Relaxed point defects in RuAsS (P21)

Each is one defect in a periodic cell, named by the atoms that it adds and removes. Nearby atoms may have rearranged, and its site needn't be the most stable one. Unless it was free, the lattice is the bulk crystal's, which may come from another functional.

One As vacancy (As23Ru24S24), relaxed in r2SCAN+rVV10:
71
Lattice="1.4711 0 11.1813 8.1725 -5.9218 -5.6535 19.2873 0 11.0557" pbc="T T T"
S 7.792 -5.141 -2.423
Ru 13.315 -5.911 -0.382
As 6.996 -3.487 0.211
Ru 4.574 -2.946 0.225
As 15.459 -5.165 0.546
As 9.523 -5.2 0.581
S 9.979 -2.168 2.214
S 4.131 -2.171 2.3
Ru 6.294 -2.977 2.542
Ru 12.132 -2.955 2.505
Ru 21.22 -5.918 2.812
Ru 15.259 -5.92 2.878
Ru 3.402 -0.03 2.946
S 17.423 -5.121 3.113
S 11.466 -5.104 3.158
S 8.433 -3.704 3.435
S 14.346 -3.714 3.397
As 6.062 -2.21 4.875
As 11.996 -2.206 4.852
Ru 22.936 -5.913 5.137
Ru 11.075 -5.904 5.237
Ru 16.993 -5.908 5.188
As 2.887 -0.779 5.182
As 8.829 -0.753 5.16
As 16.417 -3.76 5.842
Ru 14.148 -2.962 5.751
Ru 8.191 -2.928 5.859
As 10.465 -3.712 5.954
As 19.158 -5.185 6.106
As 25.09 -5.163 6.06
As 13.218 -5.17 6.162
S 4.945 -0.755 7.619
S 10.907 -0.761 7.601
S 13.752 -2.157 7.832
S 19.679 -2.163 7.806
S 7.838 -2.168 7.946
Ru 21.846 -2.969 8.045
Ru 15.902 -2.984 8.078
Ru 10.045 -3 8.175
Ru 1.151 -0.002 8.568
S 15.2 -5.136 8.719
S 21.136 -5.12 8.674
S 24.025 -3.707 8.943
S 12.099 -3.718 9.019
S 18.065 -3.714 8.98
As 15.672 -2.212 10.407
As 21.668 -2.203 10.379
Ru 26.674 -5.888 10.698
As 12.468 -0.779 10.66
As 18.448 -0.755 10.671
As 6.561 -0.745 10.748
Ru 20.743 -5.9 10.75
Ru 11.82 -2.985 11.225
Ru 17.832 -2.947 11.333
As 14.083 -3.714 11.43
As 20.116 -3.712 11.419
As 22.908 -5.162 11.666
S 20.515 -0.764 13.119
S 14.549 -0.743 13.142
S 8.643 -0.755 13.201
S 17.43 -2.159 13.404
Ru 19.595 -2.973 13.651
Ru 16.732 -0.007 14.039
Ru 10.797 -0.009 14.096
S 24.858 -5.118 14.235
S 21.773 -3.72 14.538
As 19.395 -2.21 15.984
As 16.247 -0.766 16.274
Ru 21.543 -2.953 16.912
As 23.813 -3.724 16.988
S 18.266 -0.736 18.709
